Relaxed structures: P-6c2 BaTiSi3O9(0001) on Fm-3m K2O(111)

4 cells of BaTiSi3O9(0001) on 9 of K2O(111), with [11-20] along [10-1]; the film is strained by +1.3% and +1.3% in the plane and −0.9% along its normal. The learned potential PET-MAD placed the film on the substrate, for up to three pairs of terminations. DFT then relaxed up to 6 Å on each side of the interface, with the rest of the substrate held and the rest of the film rigid, and the same atoms of each slab alone.

The interface (16 Ba, 90 K, 189 O, 48 Si and 16 Ti atoms), relaxed in r2SCAN+rVV10:
359
Lattice="13.4311 0 0 -6.7156 11.6317 0 0 0 51.84" pbc="T T F"
K 2.24 1.284 6.81
K 6.717 1.284 6.81
K 11.194 1.284 6.81
K 0.002 5.161 6.81
K 4.479 5.161 6.81
K 8.956 5.161 6.81
K -2.237 9.038 6.81
K 2.24 9.038 6.81
K 6.717 9.038 6.81
O 0 2.579 7.857
O 4.477 2.579 7.857
O 8.954 2.579 7.857
O -2.238 6.456 7.857
O 2.239 6.456 7.857
O 6.716 6.456 7.857
O -4.477 10.333 7.857
O 0 10.333 7.857
O 4.478 10.333 7.857
K -2.235 3.873 8.764
K 2.242 3.873 8.764
K 6.719 3.873 8.764
K -4.474 7.75 8.764
K 0.003 7.75 8.764
K 4.48 7.75 8.764
K -6.713 11.627 8.764
K -2.235 11.627 8.764
K 2.242 11.627 8.764
K -0.002 2.581 10.589
K 4.475 2.581 10.589
K 8.952 2.581 10.589
K -2.241 6.459 10.589
K 2.236 6.459 10.589
K 6.713 6.459 10.589
K -4.479 10.336 10.589
K -0.002 10.336 10.589
K 4.475 10.336 10.589
O -2.236 3.875 11.503
O 2.241 3.875 11.503
O 6.718 3.875 11.503
O -4.474 7.752 11.503
O 0.003 7.752 11.503
O 4.48 7.752 11.503
O -6.713 11.629 11.503
O -2.236 11.629 11.503
O 2.241 11.629 11.503
K 2.239 1.292 12.399
K 6.716 1.292 12.399
K 11.193 1.292 12.399
K 0 5.17 12.399
K 4.477 5.17 12.399
K 8.954 5.17 12.399
K -2.239 9.047 12.399
K 2.239 9.047 12.399
K 6.716 9.047 12.399
K 0 0 14.227
K 4.477 0 14.227
K 8.954 0 14.227
K -2.239 3.877 14.227
K 2.239 3.877 14.227
K 6.716 3.877 14.227
K -4.477 7.754 14.227
K 0 7.754 14.227
K 4.477 7.754 14.227
O 2.239 1.292 15.141
O 6.716 1.292 15.141
O 11.193 1.292 15.141
O 0 5.17 15.141
O 4.477 5.17 15.141
O 8.954 5.17 15.141
O -2.239 9.047 15.141
O 2.239 9.047 15.141
O 6.716 9.047 15.141
K 0 2.585 16.055
K 4.477 2.585 16.055
K 8.954 2.585 16.055
K -2.239 6.462 16.055
K 2.239 6.462 16.055
K 6.716 6.462 16.055
K -4.477 10.339 16.055
K 0 10.339 16.055
K 4.477 10.339 16.055
K 2.239 1.292 17.882
K 6.716 1.292 17.882
K 11.193 1.292 17.882
K 0 5.17 17.882
K 4.477 5.17 17.882
K 8.954 5.17 17.882
K -2.239 9.047 17.882
K 2.239 9.047 17.882
K 6.716 9.047 17.882
O -0.016 2.515 18.714
O 4.509 2.565 18.728
O 6.774 6.463 18.739
O -0.002 10.336 18.712
O 4.518 10.339 18.674
O 9.018 2.578 18.778
O 2.251 6.423 18.782
O -2.224 6.518 18.759
O -4.554 10.428 18.84
K 13.247 0.038 19.735
K 6.838 3.897 19.681
K 0.094 7.733 19.727
K -4.504 7.859 19.706
K -2.238 11.618 19.652
K 2.135 3.743 19.778
K -2.095 3.931 19.758
K 4.597 7.795 19.81
K 2.395 11.569 19.801
K 4.7 2.582 21.386
K -0.03 10.412 21.433
K 9.221 2.565 21.601
K -2.257 6.688 21.584
K -4.498 10.607 21.595
K 2.371 6.231 21.666
K 7.014 6.362 21.673
O 2.486 3.679 22.348
O 6.925 3.797 22.296
O -2.155 4.27 22.316
O 0.297 7.93 22.308
O -4.563 8.16 22.317
O -2.175 11.584 22.331
O 8.796 0.013 22.401
O 4.761 7.382 22.385
K -0.066 2.798 22.634
K 2.933 9.137 22.711
K 6.984 1.515 23.578
K 4.755 4.992 23.633
K 6.566 9.023 23.551
K -2.57 9.13 23.593
K 3.096 1.526 23.725
K 9.222 4.673 23.93
K -0.087 5.871 23.923
O 0.02 0.34 24.046
K 10.421 0.315 24.337
K 0.418 9.613 24.481
O 2.769 9.396 25.32
O 9.039 2.509 25.396
O -1.056 7.669 25.358
Si 0.002 1.007 25.488
O -1.081 2.34 25.479
O 1.456 1.903 25.642
O 2.98 4.296 25.883
O 7.084 7.912 25.99
O -2.169 4.707 26.075
O -3.331 8.619 26.227
O 2.571 6.901 26.441
Si 5.687 2.598 26.522
Si 1.887 3.202 26.506
Si -1.068 3.56 26.524
O 5.016 6.037 26.48
O 8.21 0.218 26.599
O 0.503 4.144 26.585
O 8.992 6.343 26.601
Si 2.894 8.519 26.605
Si -1.755 8.026 26.705
Si 8.646 7.963 26.652
O 13.018 0.142 26.769
O 5.457 0.87 26.758
Si 8.815 1.809 26.758
Si 3.436 5.579 26.842
Si 5.741 7.46 26.909
O 4.553 8.575 27.031
Si -3.096 5.544 27.159
Si 6.869 0.494 27.504
O 7.344 2.184 27.598
O -2.125 6.725 27.717
O -0.964 9.042 27.682
O 9.938 1.765 27.92
O 2.513 2.616 27.87
O 5.141 3.311 27.898
O 1.994 9.028 27.904
O -5.019 8.896 27.974
O -1.292 3.291 28.096
O 9.692 4.535 28.215
O 3.124 5.137 28.354
O 6.378 7.277 28.371
Ba 4.548 11.18 28.444
O -0.09 11.18 28.725
Ba -2.706 10.754 28.957
Ba 7.141 4.769 29.119
Ti 0.576 9.212 29.145
Ti 10.598 3.117 29.212
Ti 3.755 3.309 29.17
Ba 0.525 5.144 29.303
Ti 7.232 8.707 29.394
O 11.382 1.701 30.238
O 4.614 1.792 30.235
O 1.265 7.594 30.229
O 8.963 3.143 30.259
O 2.212 3.272 30.325
O -2.002 4.494 30.302
O 4.739 4.516 30.298
O 8.006 7.37 30.274
O -1.09 8.997 30.275
O 5.589 9.028 30.253
O -5.445 10.279 30.26
O 1.455 10.248 30.366
O 6.155 0.097 31.601
O 12.871 0.097 31.601
O 1.983 0.846 31.603
O 8.699 0.846 31.603
Si 5.519 1.621 31.603
Si 12.234 1.621 31.603
Si 1.701 2.464 31.602
Si 8.416 2.464 31.602
O 0.063 2.675 31.601
O 6.779 2.675 31.601
Si -2.376 5.348 31.604
Si 4.339 5.348 31.604
O 2.797 5.913 31.601
O 9.513 5.913 31.601
O -1.375 6.662 31.603
O 5.341 6.662 31.603
Si 2.161 7.437 31.603
Si 8.876 7.437 31.603
Si -1.657 8.28 31.602
Si 5.059 8.28 31.602
O -3.295 8.491 31.601
O 3.421 8.491 31.601
Si -5.734 11.164 31.604
Si 0.981 11.164 31.604
O 4.625 1.721 32.937
O 11.341 1.721 32.937
O 2.238 3.19 32.933
O 8.953 3.19 32.933
O -2.014 4.522 32.936
O 4.701 4.522 32.936
O 1.267 7.537 32.937
O 7.983 7.537 32.937
O -1.12 9.006 32.933
O 5.595 9.006 32.933
O -5.372 10.338 32.936
O 1.343 10.338 32.936
Ti 3.853 3.143 34.027
Ti 10.569 3.143 34.027
Ba 0.493 5.086 34.027
Ba 7.209 5.086 34.027
Ti 0.496 8.959 34.027
Ti 7.211 8.959 34.027
Ba -2.865 10.902 34.027
Ba 3.851 10.902 34.027
O 3.082 1.723 35.117
O 9.797 1.723 35.117
O -1.248 3.19 35.12
O 5.468 3.19 35.12
O 3.006 4.521 35.118
O 9.722 4.521 35.118
O -0.276 7.539 35.117
O 6.44 7.539 35.117
O -4.606 9.006 35.12
O 2.11 9.006 35.12
O -0.351 10.337 35.118
O 6.364 10.337 35.118
O 5.722 0.846 36.448
O 12.437 0.846 36.448
O 0.927 2.674 36.45
O 7.642 2.674 36.45
Si 3.366 5.35 36.45
Si 10.081 5.35 36.45
O 2.364 6.662 36.448
O 9.079 6.662 36.448
O -2.431 8.49 36.45
O 4.284 8.49 36.45
Si 0.008 11.165 36.45
Si 6.724 11.165 36.45
O 1.551 0.098 36.451
O 8.267 0.098 36.451
Si 2.187 1.622 36.45
Si 8.902 1.622 36.45
Si -0.711 2.463 36.451
Si 6.005 2.463 36.451
O -1.807 5.914 36.451
O 4.909 5.914 36.451
Si -1.171 7.438 36.45
Si 5.545 7.438 36.45
Si -4.069 8.279 36.451
Si 2.647 8.279 36.451
O 3.085 1.723 37.781
O 9.8 1.723 37.781
O -1.245 3.189 37.784
O 5.471 3.189 37.784
O 3.006 4.523 37.782
O 9.721 4.523 37.782
O -0.273 7.539 37.781
O 6.442 7.539 37.781
O -4.603 9.005 37.784
O 2.113 9.005 37.784
O -0.352 10.338 37.782
O 6.364 10.338 37.782
Ti 3.853 3.146 38.874
Ti 10.568 3.146 38.874
Ba 0.491 5.087 38.88
Ba 7.206 5.087 38.88
Ti 0.495 8.961 38.874
Ti 7.211 8.961 38.874
Ba -2.867 10.903 38.88
Ba 3.848 10.903 38.88
O 2.219 3.263 39.88
O 5.576 9.079 39.88
O 11.237 1.749 40.028
O 8.891 3.25 39.966
O 4.769 4.443 39.969
O -2.037 4.476 40.022
O 1.164 7.565 40.028
O -1.183 9.066 39.966
O -5.304 10.259 39.969
O 1.321 10.292 40.022
O 4.574 1.728 40.054
O 7.932 7.544 40.054
O 1.991 0.868 41.045
O 5.349 6.684 41.045
O 12.875 0.071 41.064
O 2.801 5.887 41.064
O 8.681 0.876 41.16
Si 12.292 1.588 41.222
Si 1.736 2.479 41.2
O 0.076 2.668 41.175
Si 4.358 5.39 41.187
O -1.393 6.692 41.16
Si 2.219 7.404 41.222
Si 5.093 8.295 41.2
O 3.434 8.484 41.175
Si -5.716 11.206 41.187
O 6.152 0.092 41.34
Si 8.345 2.467 41.251
Si -2.37 5.389 41.3
O 9.509 5.908 41.34
Si -1.729 8.283 41.251
Si 0.988 11.205 41.3
Si 5.444 1.601 41.411
O 6.72 2.674 41.378
Si 8.802 7.417 41.411
O -3.353 8.489 41.378
O 2.275 3.118 42.541
O 5.633 8.934 42.541
O 8.917 3.072 42.65
O 4.656 4.787 42.638
O -1.156 8.888 42.65
O -5.417 10.602 42.638
O 11.59 1.603 42.696
O -1.957 4.669 42.699
O 1.517 7.419 42.696
O 1.4 10.485 42.699
O 4.602 1.65 42.776
O 7.96 7.466 42.776
Ti 10.662 3.106 43.374
Ti 0.589 8.921 43.374
Ba 7.132 4.915 43.568
Ba -2.941 10.73 43.568
Ti 4.116 3.358 43.825
Ba 1.02 4.877 43.799
Ti 7.474 9.174 43.825
Ba 4.377 10.693 43.799
O 5.624 3.454 44.693
O -4.45 9.27 44.693
O 2.89 3.951 44.94
O 6.248 9.767 44.94
O 10.661 3.076 45.014
O 0.587 8.892 45.014

The strained slab of P-6c2 BaTiSi3O9(0001) alone (16 Ba, 144 O, 48 Si and 16 Ti atoms), relaxed in r2SCAN+rVV10:
224
Lattice="13.4311 0 0 -6.7156 11.6317 0 0 0 33.6" pbc="T T F"
O 5.732 7.754 6.834
O 9.328 3.04 7.058
O 10.214 5.569 7.061
O -1.502 3.459 7.193
O -1.603 7.71 7.203
O 6.859 10.193 7.345
O 8.582 0.425 7.417
O 1.618 9.565 7.411
O 4.019 1.693 7.458
O 1.127 2.712 7.545
Si 4.724 6.669 7.477
O 3.253 7.28 7.481
Si 10.467 4.058 7.608
O 6.985 2.364 7.88
Si 5.896 9.014 7.894
O -0.699 11.578 7.923
O 12.725 0.972 7.966
Si 8.597 1.939 8.015
Si -2.785 6.848 7.999
Si 2.502 1.972 8.143
Si -0.45 2.595 8.101
O 4.33 9.523 8.136
Si 0.88 10.936 8.075
Si 5.559 1.561 8.182
O 5.277 5.416 8.163
Si 2.818 8.734 8.162
O 1.9 0.42 8.43
O 0.822 6.487 8.382
Si -0.491 7.325 8.401
Si -6.363 11.458 8.388
O -4.006 7.633 8.654
O 10.151 4.287 9.206
O -1.688 6.455 9.213
O 6.536 8.254 9.204
O -0.342 8.753 9.202
O 9.457 1.846 9.407
O 2.787 2.939 9.387
Ba 7.691 5.719 9.54
O 5.265 2.153 9.641
O -0.812 3.018 9.613
O 2.506 8.642 9.728
O 1.051 10.83 9.66
Ba -2.646 9.774 9.784
O 6.642 10.786 9.795
Ba 3.696 11.198 10.438
Ba 0.637 4.998 10.507
Ti 10.633 3.167 10.648
Ti 0.837 9.059 10.663
Ti 4.033 3.034 10.795
Ti 7.107 9.168 10.802
O 4.716 4.58 11.64
O 8.078 7.68 11.644
O 11.41 1.73 11.702
O 9.088 3.209 11.715
O -1.994 4.534 11.7
O 1.32 7.536 11.721
O -0.991 9 11.696
O 5.579 9.099 11.709
O -5.225 10.327 11.747
O 2.353 3.244 11.765
O 4.507 1.679 11.888
O 1.576 10.244 11.888
O 6.234 0.127 13.048
O 12.95 0.127 13.048
Si 1.78 2.493 13.049
Si 8.496 2.493 13.049
O 0.142 2.704 13.049
O 6.858 2.704 13.049
O 2.876 5.942 13.048
O 9.592 5.942 13.048
Si -1.578 8.309 13.049
Si 5.138 8.309 13.049
O -3.216 8.52 13.049
O 3.5 8.52 13.049
O 2.062 0.875 13.05
O 8.778 0.875 13.05
Si 5.598 1.65 13.05
Si 12.313 1.65 13.05
Si -2.297 5.378 13.052
Si 4.418 5.378 13.052
O -1.296 6.691 13.05
O 5.42 6.691 13.05
Si 2.24 7.466 13.05
Si 8.955 7.466 13.05
Si -5.655 11.193 13.052
Si 1.06 11.193 13.052
O 4.704 1.751 14.384
O 11.42 1.751 14.384
O 2.317 3.219 14.38
O 9.032 3.219 14.38
O -1.935 4.551 14.383
O 4.78 4.551 14.383
O 1.346 7.567 14.384
O 8.062 7.567 14.384
O -1.041 9.035 14.38
O 5.674 9.035 14.38
O -5.293 10.367 14.383
O 1.422 10.367 14.383
Ti 3.932 3.173 15.474
Ti 10.648 3.173 15.474
Ba 0.572 5.115 15.474
Ba 7.288 5.115 15.474
Ti 0.574 8.989 15.474
Ti 7.29 8.989 15.474
Ba -2.786 10.931 15.474
Ba 3.93 10.931 15.474
O 3.161 1.752 16.565
O 9.877 1.752 16.565
O -1.169 3.219 16.567
O 5.547 3.219 16.567
O 3.085 4.551 16.566
O 9.801 4.551 16.566
O -0.197 7.568 16.565
O 6.519 7.568 16.565
O -4.527 9.035 16.567
O 2.189 9.035 16.567
O -0.272 10.366 16.566
O 6.443 10.366 16.566
O 1.63 0.127 17.898
O 8.346 0.127 17.898
O 5.801 0.875 17.896
O 12.516 0.875 17.896
Si 2.266 1.651 17.898
Si 8.982 1.651 17.898
Si -0.632 2.493 17.898
Si 6.084 2.493 17.898
O 1.006 2.704 17.897
O 7.721 2.704 17.897
Si 3.445 5.379 17.897
Si 10.16 5.379 17.897
O -1.728 5.943 17.898
O 4.988 5.943 17.898
O 2.443 6.691 17.896
O 9.158 6.691 17.896
Si -1.092 7.467 17.898
Si 5.624 7.467 17.898
Si -3.99 8.309 17.898
Si 2.726 8.309 17.898
O -2.352 8.52 17.897
O 4.363 8.52 17.897
Si 0.087 11.195 17.897
Si 6.803 11.195 17.897
O 3.164 1.752 19.228
O 9.879 1.752 19.228
O -1.166 3.219 19.232
O 5.55 3.219 19.232
O 3.085 4.552 19.229
O 9.8 4.552 19.229
O -0.194 7.568 19.228
O 6.521 7.568 19.228
O -4.524 9.034 19.232
O 2.192 9.034 19.232
O -0.273 10.368 19.229
O 6.443 10.368 19.229
Ti 3.932 3.175 20.321
Ti 10.647 3.175 20.321
Ba 0.569 5.116 20.327
Ba 7.285 5.116 20.327
Ti 0.574 8.991 20.321
Ti 7.289 8.991 20.321
Ba -2.788 10.932 20.327
Ba 3.927 10.932 20.327
O 2.298 3.292 21.327
O 5.655 9.108 21.327
O 8.97 3.279 21.413
O 4.848 4.472 21.416
O -1.104 9.095 21.413
O -5.225 10.288 21.416
O 4.653 1.757 21.501
O 11.316 1.778 21.475
O -1.958 4.505 21.469
O 1.243 7.594 21.475
O 8.011 7.573 21.501
O 1.4 10.321 21.469
O 12.954 0.101 22.512
O 2.07 0.897 22.493
O 2.88 5.917 22.512
O 5.428 6.713 22.493
O 8.76 0.906 22.608
Si 1.815 2.509 22.648
O 0.155 2.697 22.622
Si 4.437 5.419 22.635
O -1.314 6.721 22.608
Si 5.172 8.325 22.648
O 3.513 8.513 22.622
Si -5.637 11.235 22.635
Si 12.371 1.617 22.67
Si 8.424 2.496 22.698
Si -2.291 5.419 22.748
Si 2.297 7.433 22.67
Si -1.65 8.312 22.698
Si 1.067 11.234 22.748
O 6.231 0.122 22.788
O 6.799 2.703 22.826
O 9.588 5.937 22.788
O -3.274 8.519 22.826
Si 5.523 1.63 22.858
Si 8.881 7.446 22.858
O 2.354 3.148 23.988
O 5.712 8.963 23.988
O 11.669 1.632 24.143
O 8.996 3.102 24.097
O -1.878 4.698 24.147
O 4.735 4.816 24.085
O 1.596 7.448 24.143
O -1.077 8.917 24.097
O 1.479 10.514 24.147
O -5.338 10.631 24.085
O 4.681 1.679 24.223
O 8.039 7.495 24.223
Ti 10.741 3.135 24.822
Ti 0.668 8.951 24.822
Ba 7.211 4.944 25.016
Ba -2.862 10.76 25.016
Ba 1.099 4.907 25.247
Ba 4.457 10.722 25.247
Ti 4.195 3.388 25.272
Ti 7.553 9.203 25.272
O 5.703 3.483 26.141
O -4.371 9.299 26.141
O 2.969 3.98 26.388
O 6.327 9.796 26.388
O 10.74 3.105 26.462
O 0.666 8.921 26.462

The interface (16 Ba, 90 K, 189 O, 48 Si and 16 Ti atoms), relaxed in r2SCAN+rVV10:
359
Lattice="13.4311 0 0 -6.7156 11.6317 0 0 0 51.84" pbc="T T F"
K 2.24 1.284 6.807
K 6.717 1.284 6.807
K 11.194 1.284 6.807
K 0.002 5.161 6.807
K 4.479 5.161 6.807
K 8.956 5.161 6.807
K -2.237 9.038 6.807
K 2.24 9.038 6.807
K 6.717 9.038 6.807
O 0 2.579 7.853
O 4.477 2.579 7.853
O 8.954 2.579 7.853
O -2.238 6.456 7.853
O 2.239 6.456 7.853
O 6.716 6.456 7.853
O -4.477 10.333 7.853
O 0 10.333 7.853
O 4.478 10.333 7.853
K -2.235 3.873 8.761
K 2.242 3.873 8.761
K 6.719 3.873 8.761
K -4.474 7.75 8.761
K 0.003 7.75 8.761
K 4.48 7.75 8.761
K -6.713 11.627 8.761
K -2.235 11.627 8.761
K 2.242 11.627 8.761
K -0.002 2.581 10.585
K 4.475 2.581 10.585
K 8.952 2.581 10.585
K -2.241 6.459 10.585
K 2.236 6.459 10.585
K 6.713 6.459 10.585
K -4.479 10.336 10.585
K -0.002 10.336 10.585
K 4.475 10.336 10.585
O -2.236 3.875 11.499
O 2.241 3.875 11.499
O 6.718 3.875 11.499
O -4.474 7.752 11.499
O 0.003 7.752 11.499
O 4.48 7.752 11.499
O -6.713 11.629 11.499
O -2.236 11.629 11.499
O 2.241 11.629 11.499
K 2.239 1.292 12.395
K 6.716 1.292 12.395
K 11.193 1.292 12.395
K 0 5.17 12.395
K 4.477 5.17 12.395
K 8.954 5.17 12.395
K -2.239 9.047 12.395
K 2.239 9.047 12.395
K 6.716 9.047 12.395
K 0 0 14.223
K 4.477 0 14.223
K 8.954 0 14.223
K -2.239 3.877 14.223
K 2.239 3.877 14.223
K 6.716 3.877 14.223
K -4.477 7.754 14.223
K 0 7.754 14.223
K 4.477 7.754 14.223
O 2.239 1.292 15.137
O 6.716 1.292 15.137
O 11.193 1.292 15.137
O 0 5.17 15.137
O 4.477 5.17 15.137
O 8.954 5.17 15.137
O -2.239 9.047 15.137
O 2.239 9.047 15.137
O 6.716 9.047 15.137
K 0 2.585 16.051
K 4.477 2.585 16.051
K 8.954 2.585 16.051
K -2.239 6.462 16.051
K 2.239 6.462 16.051
K 6.716 6.462 16.051
K -4.477 10.339 16.051
K 0 10.339 16.051
K 4.477 10.339 16.051
K 2.239 1.292 17.879
K 6.716 1.292 17.879
K 11.193 1.292 17.879
K 0 5.17 17.879
K 4.477 5.17 17.879
K 8.954 5.17 17.879
K -2.239 9.047 17.879
K 2.239 9.047 17.879
K 6.716 9.047 17.879
O 8.96 2.578 18.75
O -0.004 2.584 18.755
O 4.457 2.596 18.764
O -2.228 6.46 18.764
O 2.241 6.464 18.814
O 6.708 6.468 18.808
O -4.472 10.326 18.762
O 4.473 10.317 18.799
O 0.014 10.374 18.762
K 4.475 0 19.671
K 9.003 0.014 19.723
K 2.207 3.925 19.735
K 6.742 3.88 19.704
K 11.157 3.874 19.713
K 8.975 7.705 19.725
K 0.033 7.808 19.712
K 6.697 11.614 19.69
K 4.434 7.724 19.831
K -0.025 2.561 21.488
K 4.435 2.597 21.474
K -4.473 10.307 21.475
K 8.939 2.551 21.618
K -2.114 6.454 21.57
K 0.024 10.504 21.55
K 6.746 6.453 21.654
K 4.499 10.34 21.662
K 2.092 6.429 21.832
O 6.719 3.855 22.346
O -0.044 7.944 22.348
O 4.421 0.037 22.352
O 9.013 0.052 22.44
O 11.172 3.83 22.378
O -4.386 7.721 22.408
O -6.679 11.628 22.359
O 2.161 3.778 22.462
O 4.484 7.753 22.634
K 2.238 1.204 23.373
K 4.509 5.05 23.434
K -2.214 9.158 23.369
K 9.123 5.195 23.519
K 6.876 9.108 23.502
K 2.12 9.196 23.499
K 11.325 1.348 23.622
K 6.436 1.461 23.62
K -0.301 4.708 23.86
O -5.471 9.717 25.862
O 1.115 9.697 25.886
O 4.766 5.09 25.982
O -1.993 5.258 25.979
O -1.008 2.67 26.079
O 5.728 2.479 26.202
Ti 4.873 3.728 27.091
Ti -1.869 3.857 27.055
Ba 4.581 7.228 27.082
Ba -2.153 7.317 27.31
Ba 0.994 2.003 27.393
Ba 7.787 1.971 27.455
Ti -5.512 9.662 27.519
Ti 1.19 9.664 27.537
O 3.617 2.488 28.12
O 10.399 2.51 28.087
O 0.34 8.12 28.212
O 7.056 8.111 28.172
O -3.77 9.684 28.22
O 2.955 9.708 28.184
O -0.381 4.035 28.257
O 6.354 3.988 28.28
O -6.383 11.158 28.25
O 0.332 11.158 28.282
O -2.983 5.221 28.382
O 3.751 5.238 28.367
O 9.781 0.408 29.507
O 5.558 1.207 29.523
O 12.307 1.219 29.503
Si 3.988 1.754 29.508
Si 10.739 1.773 29.482
O 3.044 0.383 29.552
O 8.938 6.935 29.64
Si 7.394 7.471 29.648
Si -3.336 10.413 29.623
Si 3.384 10.428 29.592
Si 0.011 4.604 29.712
Si 6.724 4.593 29.721
Si 2.908 5.414 29.697
Si 9.609 5.405 29.715
O 2.227 6.94 29.67
Si 0.689 7.472 29.677
O -1.712 10.232 29.696
O 5.007 10.251 29.694
Si -0.513 11.333 29.672
Si 6.218 11.334 29.654
O 1.63 4.387 29.809
O 8.344 4.372 29.838
O -0.342 6.202 29.776
O 6.382 6.191 29.768
O 3.655 2.582 30.846
O 10.388 2.59 30.823
O -0.59 3.792 30.939
O 0.3 8.436 30.884
O 7.02 8.441 30.857
O -3.936 9.668 30.898
O 2.763 9.696 30.869
O -6.277 11.26 30.938
O 6.123 3.786 30.951
O -2.923 5.413 31.041
O 3.798 5.399 31.033
O 0.419 11.267 30.958
Ba 1.178 1.987 32.06
Ba 7.894 1.987 32.06
Ti -2.182 3.922 32.06
Ti 4.534 3.922 32.06
Ba -2.179 7.803 32.06
Ba 4.536 7.803 32.06
Ti -5.54 9.738 32.06
Ti 1.176 9.738 32.06
O -1.334 2.547 33.153
O 5.381 2.547 33.153
O 2.918 3.88 33.15
O 9.634 3.88 33.15
O -1.412 5.344 33.151
O 5.304 5.344 33.151
O -4.692 8.363 33.153
O 2.024 8.363 33.153
O -0.44 9.695 33.15
O 6.276 9.695 33.15
O -4.77 11.16 33.151
O 1.946 11.16 33.151
O 6.022 0.406 34.483
O 12.738 0.406 34.483
O 3.478 1.155 34.481
O 10.194 1.155 34.481
Si 5.021 1.718 34.484
Si 11.736 1.718 34.484
O 0.745 4.393 34.484
O 7.461 4.393 34.484
Si 2.383 4.604 34.483
Si 9.099 4.604 34.483
Si -0.515 5.447 34.483
Si 6.201 5.447 34.483
O 2.664 6.222 34.483
O 9.38 6.222 34.483
O 0.12 6.971 34.481
O 6.836 6.971 34.481
Si 1.663 7.534 34.484
Si 8.378 7.534 34.484
O -2.613 10.208 34.484
O 4.103 10.208 34.484
Si -0.975 10.42 34.483
Si 5.741 10.42 34.483
Si -3.873 11.263 34.483
Si 2.843 11.263 34.483
O -1.333 2.544 35.818
O 5.382 2.544 35.818
O 2.919 3.877 35.814
O 9.635 3.877 35.814
O -1.411 5.345 35.815
O 5.304 5.345 35.815
O -4.691 8.36 35.818
O 2.024 8.36 35.818
O -0.439 9.693 35.814
O 6.277 9.693 35.814
O -4.769 11.161 35.815
O 1.947 11.161 35.815
Ba 1.178 1.99 36.913
Ba 7.893 1.99 36.913
Ti -2.18 3.923 36.907
Ti 4.535 3.923 36.907
Ba -2.18 7.806 36.913
Ba 4.535 7.806 36.913
Ti -5.538 9.739 36.907
Ti 1.178 9.739 36.907
O 3.688 2.548 38.001
O 10.403 2.548 38.001
O -0.566 3.878 38
O 6.149 3.878 38
O -2.951 5.345 37.997
O 3.764 5.345 37.997
O 0.33 8.364 38.001
O 7.045 8.364 38.001
O -3.924 9.694 38
O 2.792 9.694 38
O -6.309 11.161 37.997
O 0.406 11.161 37.997
O 3.047 0.405 39.329
O 9.762 0.405 39.329
O 5.591 1.154 39.33
O 12.306 1.154 39.33
Si 4.048 1.718 39.331
Si 10.764 1.718 39.331
O 1.609 4.392 39.331
O 8.325 4.392 39.331
Si -0.029 4.603 39.332
Si 6.686 4.603 39.332
Si 2.869 5.446 39.33
Si 9.585 5.446 39.33
O -0.311 6.221 39.329
O 6.405 6.221 39.329
O 2.233 6.97 39.33
O 8.949 6.97 39.33
Si 0.69 7.534 39.331
Si 7.406 7.534 39.331
O -1.749 10.208 39.331
O 4.967 10.208 39.331
Si -3.387 10.419 39.332
Si 3.329 10.419 39.332
Si -0.489 11.262 39.33
Si 6.227 11.262 39.33
O 3.618 2.6 40.603
O 10.334 2.6 40.603
O -2.87 5.402 40.616
O 3.846 5.402 40.616
O -3.967 9.628 40.59
O 2.749 9.628 40.59
O -0.564 3.889 40.701
O 6.151 3.889 40.701
O 0.261 8.364 40.657
O 6.977 8.364 40.657
O -6.27 11.163 40.662
O 0.445 11.163 40.662
Ti 4.467 3.882 41.622
Ti 11.182 3.882 41.622
Ba -2.202 8.037 41.761
Ba 4.514 8.037 41.761
Ti -5.559 9.696 41.77
Ti 1.156 9.696 41.77
Ba 1.004 1.709 42.313
Ba 7.719 1.709 42.313
O 2.825 4.186 42.647
O 9.541 4.186 42.647
O 1.989 7.92 42.633
O 8.705 7.92 42.633
O 4.893 2.498 42.853
O 11.609 2.498 42.853
O -4.382 10.615 42.862
O 2.334 10.615 42.862
O -0.376 10.167 42.962
O 6.339 10.167 42.962
O -1.161 5.312 43.096
O 5.554 5.312 43.096
Si 0.066 5.515 44.004
Si 6.782 5.515 44.004
Si 4.273 1.87 44.23
Si 10.989 1.87 44.23
Si 2.77 4.536 44.203
Si 9.485 4.536 44.203
Si 2.032 7.589 44.204
Si 8.747 7.589 44.204
O 2.982 0.87 44.358
O 9.697 0.87 44.358
Si -0.709 10.957 44.407
Si 6.007 10.957 44.407
O 1.075 4.349 44.46
O 7.791 4.349 44.46
O 2.95 6.171 44.511
O 9.666 6.171 44.511
Si -4.087 10.653 44.481
Si 2.628 10.653 44.481
O 5.653 0.989 44.58
O 12.368 0.989 44.58
O 0.48 6.96 44.55
O 7.195 6.96 44.55
O -2.279 10.401 44.738
O 4.436 10.401 44.738
O 3.664 3.355 44.948
O 10.379 3.355 44.948
O -4.292 8.942 44.975
O 2.424 8.942 44.975
O -5.828 11.009 44.994
O 0.888 11.009 44.994
